Relaxed surfaces of C22Hg3Cs2 (Cmmm)

Miller indices refer to the conventional cell with roughly a = 4.3 Å, b = 27.1 Å, c = 6.5 Å. A slab's termination, or an adsorbate's site, needn't be the most stable one. Unless it was free, the lattice is the bulk crystal's, which may come from another functional.

A (001) slab (44 C, 4 Cs and 6 Hg atoms), relaxed in r2SCAN with the first 27 atoms held:
54
Lattice="4.2813 0 0 -2.1406 13.5975 0 0 0 26.2258" pbc="T T F"
C 1.426 0 11.472
C 2.855 0 11.472
C 0.714 1.236 11.472
C 3.567 1.236 11.472
C 1.426 2.474 11.472
C 2.855 2.474 11.472
C 0.713 3.714 11.472
C 3.568 3.714 11.472
C 1.427 4.95 11.472
C 2.855 4.95 11.472
C -0.714 6.183 11.472
C 0.714 6.183 11.472
C 1.426 7.415 11.472
C 2.855 7.415 11.472
C -0.714 8.648 11.472
C 0.714 8.648 11.472
C -1.428 9.884 11.472
C 1.428 9.884 11.472
C -0.714 11.123 11.472
C 0.714 11.123 11.472
C -1.426 12.362 11.472
C 1.426 12.362 11.472
Hg 2.141 0 14.754
Cs 0 2.867 14.754
Hg 2.141 5.764 14.754
Hg 0 7.833 14.754
Cs 2.141 10.731 14.754
Hg 2.141 0 6.664
Hg 2.14 5.729 8.019
Hg 0.001 7.869 8.019
Cs -0.001 2.645 8.397
Cs 2.142 10.952 8.397
C 1.427 0 18.005
C 2.854 0 18.005
C 0.714 1.236 18.004
C 3.568 1.236 18.004
C 1.427 2.474 18.016
C 2.854 2.474 18.016
C 0.713 3.711 18.048
C 3.568 3.711 18.048
C -1.427 9.886 18.048
C 1.427 9.886 18.048
C -0.714 11.124 18.016
C 0.714 11.124 18.016
C -1.427 12.361 18.004
C 1.427 12.361 18.004
C 1.427 4.947 18.072
C 2.854 4.947 18.072
C -0.713 6.182 18.089
C 0.713 6.182 18.089
C 1.427 7.416 18.089
C 2.854 7.416 18.089
C -0.713 8.65 18.072
C 0.713 8.65 18.072

A (011) slab (88 C, 8 Cs and 12 Hg atoms), relaxed in r2SCAN with the first 39 atoms held:
108
Lattice="4.2813 0 0 0 27.9759 0 0 0 28.8513" pbc="T T F"
C 0.713 24.366 12.252
C 3.568 24.366 12.252
C 1.427 23.165 12.542
C 2.855 23.165 12.542
Hg 0 8.384 12.733
C 0.714 21.966 12.831
C 3.567 21.966 12.831
C 1.426 20.768 13.12
C 2.855 20.768 13.12
Hg 2.141 6.373 13.218
C 0.714 19.569 13.409
C 3.567 19.569 13.409
C 1.428 18.368 13.699
C 2.854 18.368 13.699
Cs 0 3.557 13.898
C 0.714 17.163 13.99
C 3.567 17.163 13.99
C 1.426 15.959 14.281
C 2.855 15.959 14.281
Hg 2.141 0.77 14.571
C 0.715 14.758 14.571
C 3.567 14.758 14.571
C 1.426 13.557 14.861
C 2.855 13.557 14.861
C 0.714 12.353 15.151
C 3.567 12.353 15.151
Cs 0 25.959 15.243
C 1.428 11.148 15.442
C 2.854 11.148 15.442
C 0.714 9.947 15.732
C 3.567 9.947 15.732
Hg 2.141 23.142 15.923
C 1.426 8.748 16.021
C 2.855 8.748 16.021
C 0.714 7.55 16.31
C 3.567 7.55 16.31
Hg 0 21.131 16.408
C 1.427 6.351 16.6
C 2.855 6.351 16.6
Hg 2.141 2.334 7.501
Cs 0 27.221 8.506
C 1.435 12.01 8.821
C 2.846 12.01 8.821
C 0.653 13.2 8.817
C 3.628 13.2 8.817
Hg 2.141 24.054 8.781
C 0.714 10.783 8.93
C 3.567 10.783 8.93
C 1.429 9.559 9.082
C 2.852 9.559 9.082
C 0.713 8.347 9.282
C 3.568 8.347 9.282
Hg 0 15.746 9.325
Hg 0 21.917 9.309
C 1.428 7.144 9.527
C 2.853 7.144 9.527
C 0.713 5.947 9.811
C 3.568 5.947 9.811
C 1.427 4.761 10.129
C 2.854 4.761 10.129
Cs 2.141 18.737 10.321
C 0.712 3.577 10.473
C 3.57 3.577 10.473
C 1.428 2.394 10.824
C 2.853 2.394 10.824
C 0.711 1.202 11.147
C 3.571 1.202 11.147
C 1.429 0 11.434
C 2.852 0 11.434
Cs 2.141 13.558 11.606
C 0.711 26.777 11.729
C 3.57 26.777 11.729
C 1.428 25.57 11.994
C 2.853 25.57 11.994
C 0.711 5.146 16.858
C 3.57 5.146 16.858
C 1.43 3.934 17.113
C 2.852 3.934 17.113
Cs 2.141 17.866 17.099
C 0.711 2.727 17.384
C 3.57 2.727 17.384
C 1.429 1.538 17.716
C 2.853 1.538 17.716
C 0.714 0.346 18.027
C 3.568 0.346 18.027
C 1.427 27.132 18.345
C 2.854 27.132 18.345
Cs 2.141 12.759 18.425
C 0.713 25.945 18.678
C 3.568 25.945 18.678
C 1.428 24.759 19.001
C 2.854 24.759 19.001
Hg 0 9.578 19.326
C 0.713 23.568 19.31
C 3.568 23.568 19.31
Hg 0 15.69 19.547
C 1.427 22.373 19.588
C 2.855 22.373 19.588
C 0.711 21.169 19.828
C 3.571 21.169 19.828
Hg 2.141 7.487 19.925
Cs 0 4.4 20.042
C 1.426 19.948 20.019
C 2.855 19.948 20.019
C 1.477 17.524 20.224
C 2.804 17.524 20.224
C 0.715 18.724 20.168
C 3.566 18.724 20.168

A (172) slab (110 C, 10 Cs and 15 Hg atoms), relaxed in r2SCAN with the first 51 atoms held:
135
Lattice="10.7889 0 0 1.1033 16.3707 0 0 0 27.2675" pbc="T T F"
C 11.325 10.993 11.634
C 9.061 7.979 11.702
C 4.529 1.934 11.831
C 3.369 15.283 11.895
Cs 1.401 5.282 11.985
C 9.626 9.245 12.029
C 7.361 6.227 12.096
C 2.831 0.182 12.225
C 1.669 13.528 12.287
C 7.928 7.495 12.424
C 5.664 4.473 12.487
Hg 3.1 8.414 12.517
Hg 4.799 10.858 12.587
C 2.235 14.799 12.617
C 10.76 11.776 12.68
C 6.23 5.744 12.817
C 3.965 2.719 12.879
C 11.326 13.045 13.008
C 9.061 10.027 13.075
Cs 6.498 13.989 13.119
C 4.53 3.989 13.209
C 2.266 0.967 13.273
C 9.627 11.293 13.402
C 7.363 8.278 13.471
Hg 7.093 0.725 13.634
C 2.831 2.235 13.601
C 1.67 15.586 13.666
C 7.928 9.543 13.797
C 5.663 6.529 13.866
C 1.132 0.483 13.995
Cs 8.792 3.832 14.149
C 10.76 13.833 14.058
C 6.229 7.794 14.193
C 3.964 4.777 14.26
C 11.325 15.102 14.388
C 9.06 12.077 14.451
C 4.53 6.045 14.587
C 2.266 3.022 14.65
Hg 10.491 6.964 14.68
Hg 1.401 9.407 14.751
C 7.362 10.326 14.844
C 9.626 13.348 14.78
C 0.567 1.269 15.043
C 2.832 4.293 14.98
C 5.664 8.576 15.238
C 7.929 11.594 15.171
Cs 3.1 12.539 15.282
C 1.132 2.538 15.372
C 10.761 15.888 15.436
C 3.965 6.828 15.634
C 6.229 9.842 15.565
Cs 9.601 1.735 6.719
Hg 1.581 3.889 7.928
Hg 4.054 8.325 8.1
Hg 5.656 10.571 8.199
Cs 5.313 4.546 8.318
Hg 8.672 10.514 8.444
C 7.857 0.502 8.919
C 0.384 5.631 8.915
C 2.028 7.943 8.959
C 7.367 14.56 8.955
C 5.437 12.736 9.146
C 9.419 3.69 9.196
C 0.858 6.957 9.199
Cs 10.415 14.029 9.151
C 7.728 15.927 9.174
C 3.597 11.019 9.386
C 6.023 14.041 9.4
C 9.925 5.054 9.482
C 7.552 1.769 9.555
C 1.753 9.167 9.682
C 4.148 12.327 9.694
C 8.211 3.189 9.799
C 5.724 0.339 9.947
C 2.4 10.526 9.949
Hg 0.299 1.711 10.15
C 10.789 7.678 10.082
C 6.267 1.604 10.209
C 5.197 14.902 10.254
C 9.173 5.861 10.418
C 11.312 8.941 10.37
C 5.667 16.218 10.542
C 3.452 13.18 10.611
C 9.651 7.17 10.706
C 7.492 4.06 10.783
C 1.72 11.403 10.934
C 3.995 14.465 10.896
C 8.003 5.378 11.088
C 5.677 2.424 11.156
C 10.742 9.745 11.333
C 2.272 12.698 11.263
C 3.955 0.669 11.523
C 6.287 3.672 11.48
C 10.232 0.782 15.745
C 9.003 14.149 15.788
C 4.548 8.076 15.934
C 2.229 5.123 16.005
C 9.613 15.398 16.112
C 7.287 12.443 16.18
C 2.781 6.419 16.334
C 0.506 3.356 16.372
C 7.798 13.761 16.484
C 5.64 10.651 16.561
C 9.623 1.603 16.725
C 1.049 4.641 16.657
C 6.117 11.96 16.85
C 3.978 8.88 16.897
C 10.093 2.919 17.014
Hg 4.202 16.11 17.118
C 9.024 16.217 17.058
C 4.501 10.143 17.186
C 8.463 1.112 17.32
C 2.101 7.295 17.319
C 7.079 14.632 17.469
C 11.142 5.494 17.574
C 2.748 8.654 17.585
C 7.738 16.052 17.713
C 5.365 12.767 17.786
C 9.267 3.78 17.867
C 0.904 6.803 17.881
C 7.562 1.894 18.094
Cs 4.875 3.792 18.116
C 9.853 5.085 18.122
C 3.643 10.864 18.068
C 5.871 14.132 18.071
C 6.33 0.948 18.349
C 7.924 3.261 18.313
C 2.474 9.878 18.308
C 4.117 12.19 18.353
Hg 6.618 7.307 18.824
Cs 9.977 13.275 18.949
Hg 9.634 7.25 19.068
Hg 11.236 9.496 19.168
Hg 2.92 13.932 19.339
Cs 5.689 16.086 20.549

A (021) slab (44 C, 4 Cs and 6 Hg atoms), relaxed in r2SCAN with the first 19 atoms held:
54
Lattice="4.2813 0 0 -2.1406 15.0989 0 0 0 28.1147" pbc="T T F"
C 0.713 3.344 11.949
C 3.568 3.344 11.949
C 1.426 2.228 12.488
C 2.855 2.228 12.488
C 0.714 1.113 13.027
C 3.567 1.113 13.027
Hg 0 8.481 13.114
C 1.426 0 13.564
C 2.855 0 13.564
Hg 2.141 6.618 14.014
C -1.426 13.986 14.101
C 1.426 13.986 14.101
C -0.714 12.871 14.639
C 0.714 12.871 14.639
C -1.428 11.755 15.178
C 1.428 11.755 15.178
Cs 0 4.009 15.273
C -0.714 10.642 15.716
C 0.714 10.642 15.716
C -1.474 11.242 8.619
C 1.474 11.242 8.619
C -0.716 10.077 8.93
C 0.716 10.077 8.93
Hg 0 13.174 8.883
C 1.426 8.914 9.34
C 2.855 8.914 9.34
Cs 0 1.087 9.504
C -0.71 7.764 9.793
C 0.71 7.764 9.793
C 1.427 6.64 10.288
C 2.854 6.64 10.288
C -0.714 5.533 10.819
C 0.714 5.533 10.819
C 1.428 4.436 11.377
C 2.853 4.436 11.377
Cs 2.141 11.542 11.747
C 1.428 9.549 16.281
C 2.853 9.549 16.281
C -0.712 8.452 16.839
C 0.712 8.452 16.839
C 1.428 7.339 17.358
C 2.853 7.339 17.358
C -0.711 6.197 17.816
C 0.711 6.197 17.816
C 1.426 5.017 18.193
C 2.855 5.017 18.193
C 0.705 3.817 18.478
C 3.577 3.817 18.478
Cs 2.141 12.17 18.513
Hg 2.141 0.04 18.647
C 1.492 2.649 18.633
C 2.789 2.649 18.633
Hg 0 9.188 20.164
Hg 2.141 6.93 21.036

A (021) slab (66 C, 6 Cs and 9 Hg atoms), relaxed in r2SCAN with the first 20 atoms held:
81
Lattice="4.2813 0 0 -2.1406 15.0989 0 0 0 34.0259" pbc="T T F"
C -1.428 11.755 15.178
C 1.428 11.755 15.178
Cs 0 4.009 15.273
C -0.714 10.642 15.716
C 0.714 10.642 15.716
C 1.426 9.531 16.252
C 2.855 9.531 16.252
Hg 2.141 1.427 16.519
C -0.714 8.421 16.787
C 0.714 8.421 16.787
C 1.427 7.311 17.323
C 2.855 7.311 17.323
Cs 2.141 13.944 17.766
C -0.713 6.198 17.861
C 0.713 6.198 17.861
C 1.426 5.082 18.4
C 2.855 5.082 18.4
C 0.714 3.966 18.938
C 3.567 3.966 18.938
Hg 0 11.334 19.025
C -1.474 11.203 8.585
C 1.474 11.203 8.585
Hg 0 13.143 8.832
C -0.716 10.038 8.893
C 0.716 10.038 8.893
C 1.426 8.871 9.29
C 2.855 8.871 9.29
Cs 0 1.084 9.453
C -0.711 7.714 9.728
C 0.711 7.714 9.728
C 1.426 6.588 10.218
C 2.855 6.588 10.218
C -0.714 5.481 10.749
C 0.714 5.481 10.749
C 1.428 4.387 11.317
C 2.854 4.387 11.317
Cs 2.141 11.759 11.668
C 0.712 3.305 11.907
C 3.569 3.305 11.907
C 1.428 2.209 12.483
C 2.853 2.209 12.483
Hg 0 8.788 12.881
C 0.713 1.106 13.039
C 3.568 1.106 13.039
C 1.428 0.002 13.588
C 2.853 0.002 13.588
Hg 2.141 6.777 13.856
C -1.427 14 14.143
C 1.427 14 14.143
C -0.712 12.881 14.668
C 0.712 12.881 14.668
C 1.428 2.863 19.489
C 2.853 2.863 19.489
C 0.713 1.758 20.035
C 3.569 1.758 20.035
Hg 2.141 9.152 20.158
C 1.428 0.655 20.587
C 2.854 0.655 20.587
C -1.428 14.662 21.159
C 1.428 14.662 21.159
C -0.712 13.568 21.735
C 0.712 13.568 21.735
Cs 0 4.697 22.115
C -1.428 12.47 22.294
C 1.428 12.47 22.294
C -0.713 11.363 22.832
C 0.713 11.363 22.832
C -1.427 10.242 23.338
C 1.427 10.242 23.338
C -0.712 9.101 23.793
C 0.712 9.101 23.793
C 1.426 7.934 24.198
C 2.855 7.934 24.198
Cs 2.141 15.074 24.528
C -0.707 6.755 24.557
C 0.707 6.755 24.557
Hg 2.141 3.041 24.813
C 1.484 5.586 24.793
C 2.797 5.586 24.793
Hg 0 12.102 26.139
Hg 2.141 9.846 26.995

A (131) slab (88 C, 8 Cs and 12 Hg atoms), relaxed in r2SCAN with the first 40 atoms held:
108
Lattice="7.8367 0 0 3.5084 14.6227 0 0 0 29.6168" pbc="T T F"
C 2.729 9.581 12.432
Cs 5.088 3.325 12.528
C 1.949 6.848 12.637
C 1.559 5.482 12.738
C 0.779 2.74 12.94
C 0.39 1.369 13.039
Hg 3.918 0 13.141
C 10.955 13.253 13.243
C 10.566 11.883 13.342
C 9.786 9.141 13.544
C 9.396 7.775 13.645
Cs 6.257 11.297 13.754
C 8.616 5.042 13.851
C 8.226 3.673 13.952
C 7.446 0.929 14.152
C 10.566 14.183 14.252
Hg 5.088 7.943 14.355
C 9.785 11.443 14.455
C 9.396 10.07 14.554
C 8.616 7.334 14.758
C 8.227 5.969 14.859
C 7.447 3.234 15.063
C 7.057 1.861 15.162
Hg 3.918 5.36 15.262
C 9.785 13.743 15.365
C 9.396 12.374 15.465
C 8.617 9.631 15.665
C 8.227 8.262 15.766
Cs 2.749 2.006 15.863
C 7.446 5.529 15.972
C 7.057 4.163 16.073
C 6.277 1.421 16.275
C 5.888 0.05 16.374
Hg 5.088 13.304 16.476
C 8.616 11.934 16.577
C 8.227 10.564 16.676
C 7.447 7.822 16.878
C 7.058 6.456 16.979
Cs 3.918 9.978 17.088
C 6.277 3.723 17.185
Hg 3.172 9.539 6.904
Hg 5.052 2.668 7.366
Cs 7.307 7.213 7.446
Cs 8.426 12.532 7.679
C 4.505 5.852 8.608
C 5.298 9.307 8.557
C 4.146 4.622 8.724
C 2.981 0.388 9.043
C 3.313 1.615 8.962
C 5.646 12.007 9.081
C 5.118 10.665 9.222
C 4.112 6.936 9.437
C 4.495 8.367 9.38
C 3.289 4.051 9.69
C 2.91 2.672 9.804
C 5.204 13.025 10.032
C 5.609 14.43 9.984
C 4.255 10.455 10.332
C 3.899 9.113 10.432
C 3.228 6.416 10.522
Hg 7.603 9.67 10.461
C 2.828 5.025 10.635
C 1.648 0.816 10.943
C 2.047 2.21 10.858
C 4.329 12.737 11.145
C 3.88 11.401 11.27
C 2.748 7.284 11.549
C 3.115 8.644 11.466
C 1.987 4.561 11.729
Hg 6.444 6.993 11.728
C 1.599 3.174 11.837
C 0.804 0.429 12.04
C 3.922 13.684 12.134
C 3.098 10.95 12.353
C 5.908 2.353 17.264
C 8.593 14.243 17.483
C 8.202 12.875 17.577
C 7.407 10.129 17.78
Hg 2.562 6.311 17.889
C 7.019 8.743 17.888
C 6.258 6.02 18.068
C 5.891 4.66 18.15
C 5.127 1.903 18.346
C 4.677 0.567 18.471
C 7.358 12.487 18.674
C 6.959 11.093 18.759
C 6.178 8.278 18.981
C 5.778 6.888 19.095
Hg 1.403 3.634 19.156
C 5.107 4.191 19.185
C 4.751 2.848 19.284
C 3.802 0.279 19.584
C 6.905 13.497 19.633
C 6.096 10.631 19.813
C 5.717 9.253 19.927
C 4.511 4.937 20.236
C 4.895 6.368 20.18
C 3.888 2.639 20.395
C 3.36 1.296 20.536
C 6.025 12.915 20.574
C 5.693 11.688 20.655
C 4.86 8.682 20.893
C 4.501 7.452 21.009
C 3.708 3.997 21.059
Cs 0.58 0.772 21.938
Cs 1.699 6.091 22.171
Hg 3.954 10.636 22.251
Hg 5.834 3.765 22.713

A (011) slab (88 C, 8 Cs and 12 Hg atoms), relaxed in r2SCAN with the first 50 atoms held:
108
Lattice="4.2813 0 0 0 27.9759 0 0 0 30.6891" pbc="T T F"
Hg 0 8.384 12.443
C 0.714 21.966 12.541
C 3.567 21.966 12.541
C 1.426 20.768 12.83
C 2.855 20.768 12.83
Hg 2.141 6.373 12.928
C 0.714 19.569 13.119
C 3.567 19.569 13.119
C 1.428 18.368 13.409
C 2.854 18.368 13.409
Cs 0 3.557 13.608
C 0.714 17.163 13.7
C 3.567 17.163 13.7
C 1.426 15.959 13.991
C 2.855 15.959 13.991
Hg 2.141 0.77 14.281
C 0.715 14.758 14.281
C 3.567 14.758 14.281
C 1.426 13.557 14.571
C 2.855 13.557 14.571
C 0.714 12.353 14.861
C 3.567 12.353 14.861
Cs 0 25.959 14.953
C 1.428 11.148 15.152
C 2.854 11.148 15.152
C 0.714 9.947 15.442
C 3.567 9.947 15.442
Hg 2.141 23.142 15.633
C 1.426 8.748 15.731
C 2.855 8.748 15.731
C 0.714 7.55 16.02
C 3.567 7.55 16.02
Hg 0 21.131 16.119
C 1.427 6.351 16.31
C 2.855 6.351 16.31
C 0.713 5.15 16.6
C 3.568 5.15 16.6
Cs 2.141 18.315 16.798
C 1.426 3.945 16.89
C 2.855 3.945 16.89
C 0.714 2.741 17.181
C 3.567 2.741 17.181
C 1.426 1.54 17.471
C 2.855 1.54 17.471
Hg 0 15.528 17.471
C 0.714 0.339 17.761
C 3.567 0.339 17.761
Cs 2.141 12.741 18.144
C 1.426 27.111 18.051
C 2.855 27.111 18.051
C 1.475 11.972 8.638
C 2.806 11.972 8.638
C 0.715 10.769 8.695
C 3.566 10.769 8.695
C 1.426 9.545 8.845
C 2.855 9.545 8.845
C 0.71 8.324 9.037
C 3.571 8.324 9.037
C 1.427 7.121 9.279
C 2.854 7.121 9.279
Hg 0 13.808 9.293
C 0.713 5.925 9.558
C 3.568 5.925 9.558
C 1.428 4.735 9.867
C 2.853 4.735 9.867
C 0.712 3.549 10.19
C 3.569 3.549 10.19
C 1.428 2.362 10.522
C 2.853 2.362 10.522
Cs 2.141 16.619 10.553
C 0.713 1.171 10.833
C 3.568 1.171 10.833
C 1.428 27.954 11.13
C 2.854 27.954 11.13
C 0.713 26.76 11.429
C 3.568 26.76 11.429
C 1.427 25.563 11.717
C 2.854 25.563 11.717
Cs 2.141 11.625 11.757
C 0.712 24.361 11.985
C 3.569 24.361 11.985
C 1.427 23.162 12.261
C 2.854 23.162 12.261
C 0.712 25.917 18.361
C 3.569 25.917 18.361
C 1.429 24.733 18.718
C 2.853 24.733 18.718
Hg 0 9.625 19.036
C 0.713 23.549 19.058
C 3.569 23.549 19.058
C 1.428 22.357 19.371
C 2.853 22.357 19.371
Hg 2.141 7.497 19.581
C 0.713 21.157 19.639
C 3.568 21.157 19.639
C 1.429 19.947 19.86
C 2.852 19.947 19.86
Cs 0 4.351 19.956
C 0.648 16.311 20.049
C 3.633 16.311 20.049
C 0.714 18.719 20.022
C 3.567 18.719 20.022
C 1.435 17.487 20.107
C 2.847 17.487 20.107
Hg 2.141 1.217 21.062
Cs 0 25.947 21.542
Hg 2.141 22.956 22.733
Hg 0 20.6 23.089

A (011) slab (88 C, 8 Cs and 12 Hg atoms), relaxed in r2SCAN with the first 40 atoms held:
108
Lattice="4.2813 0 0 0 27.9759 0 0 0 28.8522" pbc="T T F"
Cs 2.141 16.775 12.158
C 1.426 2.405 12.25
C 2.855 2.405 12.25
C 0.714 1.201 12.541
C 3.567 1.201 12.541
C 1.426 0 12.831
C 2.855 0 12.831
Hg 0 13.988 12.831
C 0.714 26.775 13.121
C 3.567 26.775 13.121
C 1.426 25.571 13.411
C 2.855 25.571 13.411
Cs 2.141 11.201 13.504
C 0.713 24.366 13.702
C 3.568 24.366 13.702
C 1.427 23.165 13.992
C 2.855 23.165 13.992
Hg 0 8.384 14.183
C 0.714 21.966 14.282
C 3.567 21.966 14.282
C 1.426 20.768 14.571
C 2.855 20.768 14.571
Hg 2.141 6.373 14.669
C 0.714 19.569 14.86
C 3.567 19.569 14.86
C 1.428 18.368 15.15
C 2.854 18.368 15.15
Cs 0 3.557 15.349
C 0.714 17.163 15.441
C 3.567 17.163 15.441
C 1.426 15.959 15.731
C 2.855 15.959 15.731
Hg 2.141 0.77 16.021
C 0.715 14.758 16.021
C 3.567 14.758 16.021
C 1.426 13.557 16.311
C 2.855 13.557 16.311
C 0.714 12.353 16.602
C 3.567 12.353 16.602
Cs 0 25.959 16.694
Hg 2.141 5.647 8.066
C 1.494 19.134 8.499
C 2.787 19.134 8.499
C 0.705 17.967 8.62
C 3.576 17.967 8.62
C 1.426 16.755 8.822
C 2.855 16.755 8.822
Cs 0 2.6 9.048
C 0.711 15.547 9.082
C 3.57 15.547 9.082
C 1.428 14.35 9.357
C 2.854 14.35 9.357
Hg 2.141 21.567 9.382
Hg 2.141 27.489 9.463
C 0.712 13.155 9.638
C 3.569 13.155 9.638
C 1.427 11.961 9.929
C 2.854 11.961 9.929
C 0.713 10.766 10.21
C 3.568 10.766 10.21
C 1.429 9.563 10.471
C 2.853 9.563 10.471
Cs 0 24.33 10.453
C 0.713 8.365 10.737
C 3.568 8.365 10.737
C 1.427 7.169 11.01
C 2.855 7.169 11.01
Hg 0 20.002 11.214
C 0.713 5.977 11.305
C 3.568 5.977 11.305
C 1.428 4.789 11.624
C 2.853 4.789 11.624
C 0.711 3.606 11.97
C 3.57 3.606 11.97
C 1.43 11.152 16.882
C 2.852 11.152 16.882
C 0.712 9.969 17.228
C 3.569 9.969 17.228
C 1.428 8.781 17.547
C 2.854 8.781 17.547
Hg 2.141 22.732 17.638
C 0.714 7.589 17.843
C 3.567 7.589 17.843
C 1.427 6.393 18.115
C 2.854 6.393 18.115
C 0.712 5.195 18.381
C 3.569 5.195 18.381
Cs 2.141 18.404 18.399
C 1.428 3.992 18.642
C 2.854 3.992 18.642
C 0.713 2.797 18.923
C 3.568 2.797 18.923
C 1.428 1.603 19.214
C 2.853 1.603 19.214
Hg 0 15.245 19.39
C 0.713 0.408 19.495
C 3.568 0.408 19.495
Hg 0 21.167 19.47
Cs 2.141 12.158 19.804
C 1.429 27.187 19.77
C 2.852 27.187 19.77
C 0.714 25.979 20.03
C 3.567 25.979 20.03
C 1.436 24.767 20.233
C 2.846 24.767 20.233
C 0.647 23.6 20.353
C 3.634 23.6 20.353
Hg 0 9.111 20.786

A (021) slab (88 C, 8 Cs and 12 Hg atoms), relaxed in r2SCAN with the first 44 atoms held:
108
Lattice="4.2813 0 0 0 30.1978 0 0 0 28.2023" pbc="T T F"
C 1.427 7.311 11.949
C 2.855 7.311 11.949
C 0.714 22.41 11.949
C 3.567 22.41 11.949
Cs 2.141 13.944 12.392
Cs 0 29.043 12.392
C 0.713 6.198 12.487
C 3.568 6.198 12.487
C 1.428 21.297 12.487
C 2.854 21.297 12.487
C 1.426 5.082 13.026
C 2.855 5.082 13.026
C 0.714 20.18 13.026
C 3.567 20.18 13.026
C 0.714 3.966 13.564
C 3.567 3.966 13.564
C 1.426 19.065 13.564
C 2.855 19.065 13.564
Hg 0 11.334 13.651
Hg 2.141 26.433 13.651
C 1.426 2.853 14.101
C 2.855 2.853 14.101
C 0.715 17.952 14.101
C 3.567 17.952 14.101
C 0.714 1.74 14.638
C 3.567 1.74 14.638
Hg 2.141 9.471 14.551
C 1.426 16.839 14.638
C 2.855 16.839 14.638
Hg 0 24.57 14.551
C 1.426 0.625 15.177
C 2.855 0.625 15.177
C 0.714 15.724 15.177
C 3.567 15.724 15.177
C 1.428 14.608 15.716
C 2.854 14.608 15.716
C 0.713 29.707 15.716
C 3.568 29.707 15.716
Cs 0 6.862 15.81
Cs 2.141 21.961 15.81
C 0.714 13.495 16.253
C 3.567 13.495 16.253
C 1.427 28.594 16.253
C 2.855 28.594 16.253
Hg 2.141 8.881 7.591
Hg 0 22.1 8.488
Hg 2.141 2.807 9.032
C 1.492 0.205 9.057
C 2.789 0.205 9.057
Cs 0 5.774 9.171
C 1.476 14.104 9.183
C 2.806 14.104 9.183
C 0.705 29.233 9.204
C 3.576 29.233 9.204
C 0.715 12.932 9.45
C 3.567 12.932 9.45
Hg 0 16.025 9.455
C 1.426 28.031 9.481
C 2.855 28.031 9.481
C 1.426 11.761 9.841
C 2.855 11.761 9.841
C 0.711 26.851 9.852
C 3.57 26.851 9.852
Cs 2.141 19.038 10.002
C 0.711 10.616 10.311
C 3.57 10.616 10.311
C 1.428 25.709 10.307
C 2.853 25.709 10.307
C 1.428 9.506 10.834
C 2.853 9.506 10.834
C 0.713 24.594 10.822
C 3.568 24.594 10.822
C 0.711 8.407 11.388
C 3.57 8.407 11.388
C 1.428 23.498 11.38
C 2.854 23.498 11.38
C 1.429 12.398 16.814
C 2.852 12.398 16.814
C 0.713 27.505 16.822
C 3.568 27.505 16.822
C 0.712 11.3 17.368
C 3.569 11.3 17.368
C 1.428 26.409 17.38
C 2.854 26.409 17.38
C 1.43 10.19 17.892
C 2.852 10.19 17.892
C 0.712 25.294 17.896
C 3.569 25.294 17.896
Cs 0 1.768 18.2
C 0.715 9.045 18.362
C 3.566 9.045 18.362
C 1.429 24.152 18.35
C 2.852 24.152 18.35
Hg 2.141 4.78 18.748
C 0.714 22.972 18.722
C 3.567 22.972 18.722
C 1.426 7.874 18.752
C 2.855 7.874 18.752
C 0.665 6.701 19.02
C 3.616 6.701 19.02
Cs 2.141 15.032 19.032
C 1.436 21.77 18.998
C 2.846 21.77 18.998
C 0.648 20.601 19.145
C 3.633 20.601 19.145
Hg 0 17.999 19.171
Hg 2.141 28.903 19.715
Hg 0 11.925 20.612

A (151) slab (88 C, 8 Cs and 12 Hg atoms), relaxed in r2SCAN with the first 44 atoms held:
108
Lattice="7.8367 0 0 -1.9894 16.2868 0 0 0 28.8148" pbc="T T F"
C 4.288 10.838 12.182
C 1.56 3.382 12.276
C 1.949 4.745 12.459
C 5.068 13.564 12.546
Hg -0.41 9.5 12.731
C 5.457 14.926 12.73
C 2.729 7.465 12.82
Cs 0.759 12.906 12.829
Hg 3.918 0 12.911
Cs 5.088 3.38 12.992
C 3.118 8.822 13.001
C 0.39 1.361 13.091
Hg 6.257 6.786 13.09
C 0.779 2.723 13.275
C 3.898 11.541 13.362
C 4.288 12.905 13.545
C 1.559 5.448 13.639
C 1.949 6.806 13.819
C 5.068 15.629 13.908
C 7.446 0.703 14.09
C 2.729 9.523 14.178
C 3.119 10.884 14.359
C 0.39 3.429 14.456
C 0.779 4.79 14.637
C 3.899 13.61 14.725
C 4.287 14.97 14.907
C 1.56 7.507 14.995
C 1.949 8.865 15.176
C 7.057 1.408 15.27
C 7.447 2.772 15.453
C 2.729 11.59 15.54
Hg 5.088 7.527 15.725
C 3.118 12.952 15.723
C 0.39 5.491 15.814
Cs 6.257 10.933 15.823
Hg -0.41 14.313 15.904
Cs 2.749 1.407 15.985
C 0.779 6.848 15.995
Hg 3.918 4.813 16.083
C 3.899 15.674 16.085
C 6.277 0.749 16.269
C 1.559 9.567 16.355
C 1.949 10.931 16.539
C 7.057 3.474 16.633
Cs 1.787 5.687 7.605
Hg 6.117 4.306 8.173
Hg -0.055 9.709 8.151
Cs 3.65 12.817 8.308
Hg 6.262 7.532 8.7
C 0.399 13.227 8.894
C 0.706 14.463 9.022
C 3.2 1.18 9.169
C 3.455 2.406 9.272
C -1.161 11.287 9.306
C -0.727 12.577 9.52
C 4.299 5.223 9.573
C 4.625 6.514 9.752
C 5.25 9.366 9.923
C 0.03 15.375 9.881
C 2.298 0.461 9.976
C 5.665 10.707 10.128
C 2.941 3.28 10.248
C 3.327 4.635 10.417
C -1.368 13.427 10.52
C 4.044 7.361 10.73
C -0.979 14.791 10.704
C 4.398 8.768 10.859
C 1.692 1.264 11
C 2.035 2.643 11.151
C 5.14 11.472 11.233
C 5.529 12.83 11.41
C 2.796 5.383 11.505
C 3.174 6.749 11.67
C -1.53 15.56 11.778
C 0.826 0.637 11.945
C 3.914 9.477 12.01
C -0.406 4.836 16.805
C 2.682 13.676 16.87
C 3.049 15.04 17.037
C 0.335 7.564 17.145
C 0.712 8.93 17.31
C 5.816 1.483 17.405
C 6.205 2.841 17.582
C 1.473 11.67 17.664
C 1.817 13.049 17.815
C 6.947 5.545 17.956
C -0.536 6.952 18.085
C 2.498 15.809 18.111
C 4.876 0.886 18.295
C 0.182 9.678 18.398
C 0.567 11.033 18.566
C 5.68 3.606 18.687
C 1.21 13.852 18.839
C 6.095 4.946 18.891
C 1.489 15.224 18.934
C 6.72 7.799 19.063
C -0.791 9.09 19.241
C 4.235 1.736 19.295
C 4.669 3.026 19.509
C 0.053 11.907 19.543
C 0.308 13.133 19.646
C 0.813 16.136 19.793
C 3.109 1.086 19.921
Hg 5.083 6.781 20.114
Cs -0.142 1.496 20.507
Hg 5.228 10.007 20.642
Hg 3.563 4.604 20.664
Cs 1.721 8.626 21.21
